Relaxed structures from a DFT study of Si on Hf's site in HfZrO4 (Pc)

They can include metastable forms and reference structures, such as a clean host or a free molecule. Learned potentials proposed many of the starting structures, and made any amorphous part.

A periodic cell (Hf23O96SiZr24, charge -1, net moment 1 μB), relaxed in DD-r2SCAN (20.5% exact exchange):
144
Lattice="-5.2573 -10.0683 5.0593 -5.2122 5.0342 -10.1186 5.2723 -5.0342 -10.1186" pbc="T T T"
Zr -0.084 -1.171 -17.722
O -1.5 -5.003 -16.557
O -1.346 0.152 -16.426
O -0.573 -2.138 -15.755
Hf -2.393 -6.169 -15.164
Si 0.418 -3.287 -15.079
Hf -2.419 -1.181 -15.147
O -3.848 -5.247 -13.923
O -1.283 -4.859 -13.876
O -3.788 -0.18 -13.93
O -1.168 0.21 -13.904
O 0.714 -2.822 -13.494
O -1.876 -7.233 -13.37
O -4.508 -2.871 -13.381
O -4.518 -7.919 -13.35
O -1.912 -2.118 -13.316
Zr -0.125 -6.141 -12.711
Zr -2.73 -3.884 -12.678
Zr 2.513 -3.902 -12.656
Zr -2.73 -8.881 -12.64
Zr -5.366 -6.207 -12.649
Zr -0.147 -1.135 -12.62
Zr -2.749 1.187 -12.647
O -3.97 -10.27 -11.365
O -1.354 -9.863 -11.367
O -3.976 -5.225 -11.376
O 1.249 -5.21 -11.357
O -1.35 -4.82 -11.358
O 3.869 -4.846 -11.371
O -3.99 -0.188 -11.403
O -1.375 0.198 -11.367
O 1.901 -2.83 -10.886
O -5.927 -2.187 -10.854
O -3.301 -7.892 -10.814
O -5.931 -7.23 -10.833
O -0.679 -7.195 -10.827
O -3.304 -2.86 -10.812
O -0.677 -2.169 -10.834
O -3.309 2.184 -10.834
Hf -2.382 -11.193 -10.092
Hf -5.033 -8.899 -10.117
Hf 0.208 -8.871 -10.124
Hf -2.403 -6.194 -10.121
Hf 2.825 -6.207 -10.098
Hf 0.2 -3.863 -10.109
Hf -5.026 -3.848 -10.099
Hf -2.428 -1.183 -10.124
Hf -5.044 1.16 -10.128
O -1.186 -9.873 -8.856
O -3.793 -5.216 -8.851
O -6.409 -4.861 -8.857
O 4.069 -4.843 -8.854
O -3.81 -0.161 -8.919
O -6.424 0.198 -8.889
O -3.804 -10.244 -8.844
O 1.45 -5.209 -8.848
O -1.175 -4.847 -8.849
O -1.195 0.179 -8.849
O -7.137 -2.2 -8.358
O -1.92 -12.235 -8.307
O -4.539 -7.902 -8.304
O 0.702 -7.899 -8.312
O -7.153 -7.191 -8.298
O -1.917 -7.19 -8.303
O 3.345 -7.181 -8.254
O -4.527 -2.865 -8.282
O 0.728 -2.865 -8.305
O -1.896 -2.168 -8.318
O -4.527 2.155 -8.283
Zr -0.143 -11.252 -7.579
Zr -2.766 -8.87 -7.571
Zr 2.483 -8.917 -7.586
Zr -5.377 -6.204 -7.578
Zr -0.135 -6.21 -7.586
Zr 2.495 -3.859 -7.567
Zr -7.987 -3.84 -7.573
Zr -2.767 -3.838 -7.567
Zr -0.133 -1.175 -7.576
Zr -2.78 1.105 -7.579
Zr -5.377 -1.132 -7.518
O -3.801 -0.384 -6.442
O -4.028 -10.236 -6.305
O 1.164 -10.226 -6.314
O -1.423 -9.891 -6.313
O -9.247 -5.221 -6.302
O -4.008 -5.235 -6.31
O 1.235 -5.221 -6.313
O -6.63 -4.856 -6.306
O -1.376 -4.85 -6.32
O -1.323 0.237 -6.3
O -0.718 -12.253 -5.759
O -3.331 -7.882 -5.757
O -5.947 -7.216 -5.754
O -0.708 -7.219 -5.782
O 1.929 -2.861 -5.757
O -8.574 -2.84 -5.772
O -0.696 -2.174 -5.78
O 1.946 -7.894 -5.749
O -3.278 -2.927 -5.692
O -5.929 -2.202 -5.748
O -3.382 2.167 -5.684
Hf 0.197 -13.921 -5.057
Hf -2.455 -11.247 -5.061
Hf 0.164 -8.899 -5.054
Hf -2.438 -6.193 -5.06
Hf 0.177 -3.858 -5.063
Hf -2.455 -1.149 -5.059
Hf -5.066 -8.89 -5.037
Hf -7.675 -6.216 -5.039
Hf -5.051 -3.863 -5.033
O -3.826 -10.257 -3.793
O -1.219 -9.878 -3.798
O -9.063 -5.226 -3.789
O -3.821 -5.243 -3.787
O -6.439 -4.87 -3.787
O -1.195 -4.856 -3.809
O -1.175 0.178 -3.79
O -3.759 -0.233 -3.733
O -1.926 -12.235 -3.254
O -1.924 -7.204 -3.26
O 0.702 -2.873 -3.251
O -4.549 -7.918 -3.231
O -7.174 -7.212 -3.215
O -4.55 -2.879 -3.221
O -1.892 -2.182 -3.214
Zr -2.767 -8.892 -2.521
Zr -5.398 -6.223 -2.512
Zr -0.152 -6.219 -2.536
Zr -2.781 -3.849 -2.532
Zr -0.145 -1.184 -2.514
O -1.386 -9.883 -1.253
O -4.021 -5.218 -1.251
O -1.39 -4.843 -1.274
O -3.992 -10.269 -1.25
O -3.346 -7.88 -0.721
O -5.976 -7.204 -0.682
O -3.314 -2.862 -0.68
O -0.703 -2.16 -0.672
Hf -2.44 -11.235 0.009
Hf -5.057 -8.901 0.006
Hf -2.439 -6.2 0.004
O -3.819 -10.248 1.267
O -3.839 -5.237 1.262
O -4.567 -7.91 1.826

A periodic cell (Hf23O96SiZr24, charge +1, net moment 1 μB), relaxed in r2SCAN:
144
Lattice="-5.2808 -10.1022 5.078 -5.2348 5.0511 -10.1561 5.2962 -5.0511 -10.1561" pbc="T T T"
Zr -0.085 -1.157 -17.761
O -1.39 -4.88 -16.471
O -1.431 0.167 -16.461
O -0.654 -2.204 -15.933
Hf 0.126 -3.947 -15.268
Hf -2.435 -6.263 -15.199
Hf -2.426 -1.186 -15.225
O -3.792 -5.216 -13.973
O -3.79 -0.192 -13.955
O -1.145 -4.85 -13.94
O -1.166 0.195 -13.943
O 0.877 -2.709 -13.588
O -4.511 -7.877 -13.481
O -1.907 -7.215 -13.383
O -4.528 -2.871 -13.417
O -1.865 -2.195 -13.41
Zr -0.138 -6.284 -12.662
Zr -5.379 -6.231 -12.716
Zr -2.77 -3.872 -12.674
Zr -2.763 1.199 -12.688
Zr -2.729 -8.985 -12.612
Zr 2.565 -4.019 -12.56
Zr -0.231 -1.11 -12.607
O -4.165 -10.104 -11.53
O -1.2 -9.789 -11.519
O -4.023 -5.231 -11.419
O 1.252 -5.238 -11.399
O -1.38 -4.841 -11.401
O -4.005 -0.195 -11.388
O -1.397 0.193 -11.383
O 3.888 -4.936 -11.348
O -5.972 -7.248 -10.916
O 1.9 -2.855 -10.916
O -3.341 -2.849 -10.858
O -5.996 -2.204 -10.875
O -0.713 -2.191 -10.866
O -3.325 2.204 -10.873
O -3.316 -7.885 -10.835
O -0.664 -7.193 -10.809
Hf 0.166 -8.979 -10.174
Hf -5.084 -8.901 -10.189
Hf -5.08 -3.884 -10.16
Hf 2.824 -6.292 -10.086
Hf -2.425 -6.215 -10.149
Hf 0.188 -3.883 -10.132
Hf -2.458 -1.176 -10.117
Hf -5.037 1.17 -10.122
Si -3.222 -11.933 -9.372
O -3.783 -10.439 -9.008
O -3.827 -5.245 -8.894
O 1.451 -5.218 -8.883
O -6.443 -4.88 -8.906
O -1.19 -4.837 -8.872
O 4.093 -4.848 -8.859
O -3.796 -0.173 -8.856
O -6.439 0.187 -8.87
O -1.179 0.216 -8.861
O -1.129 -9.821 -8.797
O -1.967 -12.317 -8.41
O -7.163 -7.238 -8.369
O -4.555 -2.875 -8.35
O -4.526 -8.012 -8.343
O 0.746 -7.898 -8.334
O -1.932 -7.175 -8.306
O 3.356 -7.231 -8.315
O 0.709 -2.863 -8.345
O -7.178 -2.167 -8.343
O -1.923 -2.157 -8.322
O -4.512 2.168 -8.289
Zr -0.136 -11.248 -7.651
Zr -2.702 -8.925 -7.664
Zr 2.47 -8.919 -7.608
Zr -5.385 -6.262 -7.632
Zr -0.131 -6.234 -7.613
Zr -8.035 -3.86 -7.623
Zr -2.773 -3.877 -7.617
Zr 2.502 -3.865 -7.602
Zr -5.398 -1.194 -7.601
Zr -0.143 -1.183 -7.609
Zr -2.718 1.229 -7.616
O -4.023 -10.281 -6.386
O -6.645 -4.865 -6.379
O 1.212 -10.298 -6.342
O -1.406 -9.938 -6.315
O -9.286 -5.228 -6.337
O -4.021 -5.236 -6.348
O 1.22 -5.241 -6.325
O -1.401 -4.844 -6.32
O -4.026 -0.102 -6.323
O -1.413 0.224 -6.275
O -0.757 -12.353 -5.869
O -3.312 -7.914 -5.814
O 1.934 -7.922 -5.779
O -5.966 -7.246 -5.82
O -0.699 -7.241 -5.788
O -8.594 -2.859 -5.805
O 1.911 -2.852 -5.79
O -3.349 -2.82 -5.818
O -5.964 -2.172 -5.778
O -0.709 -2.166 -5.766
O -3.267 2.387 -5.675
Hf 0.205 -13.967 -5.052
Hf -2.448 -11.29 -5.09
Hf -5.043 -8.893 -5.076
Hf 0.183 -8.924 -5.076
Hf -7.7 -6.198 -5.096
Hf -2.441 -6.233 -5.083
Hf -5.073 -3.874 -5.101
Hf 0.179 -3.879 -5.083
Hf -2.455 -1.18 -5.046
O -6.468 -4.855 -3.884
O -3.834 -10.294 -3.834
O -1.2 -9.913 -3.817
O -9.077 -5.25 -3.829
O -3.824 -5.215 -3.832
O -1.19 -4.861 -3.802
O -3.836 -0.141 -3.783
O -1.189 0.163 -3.737
O -1.935 -12.276 -3.29
O -4.517 -7.898 -3.32
O -7.156 -7.206 -3.267
O -1.921 -7.215 -3.262
O -4.551 -2.873 -3.286
O 0.697 -2.9 -3.251
O -1.936 -2.16 -3.241
Zr -2.793 -8.917 -2.575
Zr -5.397 -6.148 -2.575
Zr -0.146 -6.226 -2.532
Zr -2.77 -3.876 -2.529
Zr -0.128 -1.232 -2.484
O -4.037 -10.293 -1.267
O -1.428 -9.897 -1.265
O -3.955 -5.258 -1.272
O -1.368 -4.839 -1.243
O -5.668 -7.284 -0.788
O -3.409 -7.892 -0.696
O -3.36 -2.865 -0.722
O -0.709 -2.208 -0.667
Hf -2.454 -11.276 -0.018
Hf -2.438 -6.182 0.002
Hf -5.088 -9.029 0.061
O -3.832 -10.32 1.271
O -3.845 -5.24 1.26
O -4.603 -7.948 1.831

A periodic cell (Hf23O96SiZr24), relaxed in r2SCAN:
144
Lattice="-5.2808 -10.1022 5.078 -5.2348 5.0511 -10.1561 5.2962 -5.0511 -10.1561" pbc="T T T"
Zr -0.092 -1.16 -17.767
O -1.4 -4.885 -16.465
O -1.435 0.168 -16.465
O -0.681 -2.205 -15.941
Hf 0.115 -3.942 -15.27
Hf -2.436 -6.273 -15.2
Hf -2.43 -1.185 -15.226
O -3.789 -5.218 -13.972
O -1.15 -4.849 -13.933
O -3.787 -0.192 -13.947
O -1.166 0.199 -13.945
O 0.866 -2.709 -13.571
O -4.509 -7.879 -13.49
O -1.908 -7.214 -13.38
O -4.522 -2.871 -13.413
O -1.865 -2.193 -13.412
Zr -0.136 -6.28 -12.66
Zr -5.377 -6.23 -12.713
Zr -2.764 -3.872 -12.675
Zr -2.766 1.21 -12.684
Zr -2.734 -8.985 -12.626
Zr 2.569 -4.019 -12.574
Zr -0.236 -1.106 -12.603
O -4.168 -10.106 -11.539
O -1.208 -9.748 -11.51
O -4.011 -5.232 -11.419
O 1.26 -5.24 -11.399
O 3.891 -4.935 -11.362
O -1.374 -4.837 -11.398
O -4.004 -0.186 -11.378
O -1.402 0.193 -11.381
O -5.976 -7.254 -10.919
O -3.321 -2.851 -10.858
O 1.907 -2.858 -10.91
O -5.94 -2.188 -10.865
O -0.705 -2.188 -10.864
O -3.338 2.216 -10.894
O -3.319 -7.88 -10.841
O -0.655 -7.179 -10.798
Hf 0.17 -8.976 -10.172
Hf -5.087 -8.899 -10.196
Hf -5.071 -3.88 -10.164
Hf 2.829 -6.295 -10.101
Hf -2.42 -6.216 -10.149
Hf 0.192 -3.883 -10.13
Hf -2.457 -1.17 -10.106
Hf -5.041 1.175 -10.111
Si -3.236 -11.941 -9.372
O -3.787 -10.442 -9.015
O -3.824 -5.246 -8.892
O 1.452 -5.226 -8.883
O -6.445 -4.873 -8.915
O 4.087 -4.85 -8.868
O -1.187 -4.841 -8.868
O -6.427 0.18 -8.861
O -1.164 0.214 -8.857
O -1.128 -9.821 -8.794
O -3.774 -0.157 -8.839
O -1.979 -12.312 -8.411
O -4.525 -8.012 -8.352
O -7.166 -7.233 -8.381
O -4.55 -2.873 -8.354
O 0.744 -7.901 -8.326
O -1.933 -7.181 -8.309
O 3.353 -7.236 -8.328
O 0.711 -2.87 -8.346
O -7.173 -2.166 -8.323
O -1.92 -2.171 -8.329
O -4.518 2.168 -8.278
Zr -2.708 -8.925 -7.664
Zr -0.139 -11.236 -7.645
Zr 2.475 -8.925 -7.612
Zr -5.389 -6.259 -7.64
Zr -0.135 -6.239 -7.609
Zr -8.047 -3.867 -7.65
Zr -2.774 -3.878 -7.609
Zr 2.498 -3.864 -7.607
Zr -5.391 -1.195 -7.593
Zr -0.144 -1.183 -7.6
Zr -2.693 1.253 -7.579
O -4.026 -10.277 -6.387
O -9.298 -5.215 -6.353
O -6.65 -4.857 -6.391
O 1.207 -10.293 -6.339
O -1.413 -9.934 -6.312
O -4.032 -5.242 -6.343
O 1.218 -5.241 -6.323
O -1.41 -4.858 -6.314
O -4.045 -0.109 -6.312
O -1.443 0.142 -6.299
O -0.758 -12.353 -5.879
O -3.311 -7.911 -5.823
O 1.929 -7.92 -5.78
O -5.971 -7.254 -5.85
O -0.7 -7.242 -5.784
O -8.605 -2.855 -5.823
O -3.36 -2.829 -5.819
O 1.907 -2.843 -5.8
O -5.964 -2.178 -5.76
O -0.719 -2.199 -5.768
O -3.354 2.362 -5.663
Hf 0.2 -13.968 -5.059
Hf -2.453 -11.286 -5.083
Hf -5.041 -8.887 -5.069
Hf 0.182 -8.92 -5.071
Hf -7.704 -6.192 -5.117
Hf -2.454 -6.233 -5.066
Hf -5.082 -3.895 -5.076
Hf 0.177 -3.884 -5.08
Hf -2.461 -1.191 -5.043
O -6.486 -4.869 -3.873
O -3.828 -10.296 -3.832
O -1.192 -9.919 -3.817
O -9.09 -5.254 -3.844
O -3.817 -5.208 -3.823
O -1.186 -4.859 -3.796
O -3.842 -0.143 -3.779
O -1.189 0.187 -3.766
O -7.189 -7.227 -3.355
O -1.929 -12.282 -3.296
O -4.502 -7.89 -3.335
O -1.909 -7.214 -3.254
O -4.553 -2.87 -3.277
O 0.699 -2.894 -3.263
O -1.937 -2.164 -3.235
Zr -2.79 -8.904 -2.543
Zr -5.466 -6.221 -2.483
Zr -0.139 -6.222 -2.521
Zr -2.778 -3.894 -2.523
Zr -0.128 -1.209 -2.524
O -4.06 -10.277 -1.273
O -1.406 -9.918 -1.274
O -3.976 -5.29 -1.25
O -1.38 -4.853 -1.238
O -5.941 -7.39 -0.924
O -3.299 -7.948 -0.68
O -3.364 -2.873 -0.72
O -0.709 -2.208 -0.675
Hf -2.474 -11.257 -0.022
Hf -5.113 -8.899 -0.013
Hf -2.445 -6.233 -0.001
O -3.84 -10.316 1.268
O -3.837 -5.237 1.264
O -4.606 -7.906 1.78

A periodic cell (Hf23O96SiZr24, charge -1, net moment 1 μB), relaxed in r2SCAN:
144
Lattice="-5.2808 -10.1022 5.078 -5.2348 5.0511 -10.1561 5.2962 -5.0511 -10.1561" pbc="T T T"
Zr -0.082 -1.176 -17.789
O -1.505 -5.017 -16.613
O -1.355 0.151 -16.483
O -0.579 -2.153 -15.813
Hf -2.403 -6.19 -15.223
Hf -2.428 -1.187 -15.205
Si 0.42 -3.305 -15.13
O -3.858 -5.267 -13.975
O -3.8 -0.184 -13.982
O -1.168 0.215 -13.955
O -1.278 -4.868 -13.936
O 0.715 -2.833 -13.537
O -4.541 -7.947 -13.4
O -1.888 -7.251 -13.418
O -4.531 -2.883 -13.432
O -1.923 -2.124 -13.367
Zr -0.124 -6.16 -12.762
Zr -2.741 -8.91 -12.69
Zr -5.387 -6.228 -12.698
Zr -2.74 -3.897 -12.729
Zr 2.527 -3.914 -12.703
Zr -0.147 -1.136 -12.668
Zr -2.76 1.191 -12.697
O -3.99 -10.305 -11.403
O -1.363 -9.895 -11.406
O -3.996 -5.243 -11.415
O 1.253 -5.229 -11.398
O 3.885 -4.862 -11.409
O -1.358 -4.835 -11.4
O -4.011 -0.19 -11.443
O -1.384 0.199 -11.405
O -3.316 -7.915 -10.852
O -5.957 -7.257 -10.871
O -0.682 -7.222 -10.865
O -3.318 -2.866 -10.85
O 1.913 -2.839 -10.92
O -5.953 -2.197 -10.893
O -0.679 -2.179 -10.872
O -3.323 2.193 -10.872
Hf -5.053 -8.929 -10.156
Hf 0.21 -8.9 -10.164
Hf -2.412 -6.215 -10.162
Hf -2.437 -1.187 -10.164
Hf -5.065 1.163 -10.169
Hf -2.391 -11.231 -10.131
Hf 2.84 -6.228 -10.138
Hf -5.046 -3.861 -10.139
Hf 0.203 -3.876 -10.15
O -3.822 -0.164 -8.952
O -3.816 -10.28 -8.876
O -1.187 -9.905 -8.889
O -3.805 -5.236 -8.883
O 1.462 -5.23 -8.882
O -6.433 -4.875 -8.89
O -1.176 -4.861 -8.884
O 4.092 -4.857 -8.886
O -6.447 0.2 -8.921
O -1.195 0.183 -8.881
O -7.173 -2.205 -8.39
O -1.93 -12.275 -8.337
O -4.563 -7.93 -8.336
O 0.701 -7.929 -8.342
O -7.188 -7.212 -8.328
O -1.928 -7.212 -8.336
O 3.356 -7.204 -8.287
O -4.552 -2.876 -8.314
O 0.727 -2.878 -8.336
O -1.91 -2.171 -8.348
O -4.55 2.158 -8.314
Zr -0.141 -11.291 -7.61
Zr -2.776 -8.9 -7.602
Zr 2.496 -8.947 -7.617
Zr -5.399 -6.224 -7.609
Zr -0.134 -6.23 -7.618
Zr -8.021 -3.853 -7.604
Zr -2.779 -3.851 -7.598
Zr 2.508 -3.873 -7.598
Zr -0.132 -1.18 -7.607
Zr -2.791 1.109 -7.609
Zr -5.399 -1.135 -7.548
O -3.824 -0.384 -6.46
O -4.048 -10.271 -6.324
O 1.168 -10.262 -6.334
O -1.432 -9.924 -6.333
O -4.028 -5.252 -6.33
O -9.291 -5.24 -6.322
O 1.238 -5.24 -6.335
O -6.662 -4.871 -6.326
O -1.385 -4.866 -6.341
O -1.331 0.238 -6.32
O -0.721 -12.297 -5.778
O -3.346 -7.906 -5.777
O 1.954 -7.918 -5.769
O -5.973 -7.243 -5.773
O -0.711 -7.246 -5.801
O 1.938 -2.869 -5.776
O -8.611 -2.848 -5.791
O -5.956 -2.21 -5.766
O -0.699 -2.184 -5.799
O -3.293 -2.933 -5.711
O -3.396 2.174 -5.702
Hf 0.2 -13.968 -5.078
Hf -2.463 -11.285 -5.082
Hf -5.087 -8.92 -5.057
Hf 0.165 -8.928 -5.076
Hf -7.708 -6.237 -5.06
Hf -2.448 -6.213 -5.081
Hf -5.071 -3.875 -5.054
Hf 0.179 -3.872 -5.086
Hf -2.463 -1.151 -5.081
O -3.837 -10.294 -3.806
O -1.218 -9.909 -3.812
O -3.833 -5.263 -3.8
O -9.099 -5.247 -3.802
O -6.463 -4.883 -3.801
O -1.196 -4.869 -3.824
O -3.775 -0.231 -3.753
O -1.176 0.181 -3.804
O -1.939 -12.274 -3.266
O -1.936 -7.226 -3.273
O 0.701 -2.885 -3.264
O -4.573 -7.947 -3.244
O -7.209 -7.234 -3.226
O -4.574 -2.889 -3.234
O -1.906 -2.186 -3.225
Zr -2.778 -8.922 -2.533
Zr -5.421 -6.244 -2.524
Zr -0.152 -6.24 -2.548
Zr -2.793 -3.861 -2.544
Zr -0.145 -1.189 -2.526
O -4.013 -10.304 -1.251
O -1.395 -9.915 -1.255
O -4.043 -5.235 -1.252
O -1.4 -4.859 -1.275
O -3.362 -7.903 -0.722
O -6.003 -7.231 -0.682
O -3.33 -2.868 -0.681
O -0.707 -2.171 -0.673
Hf -2.45 -11.273 0.006
Hf -5.078 -8.931 0.004
Hf -2.449 -6.221 0.001
O -3.832 -10.285 1.272
O -3.851 -5.258 1.268
O -4.591 -7.939 1.832
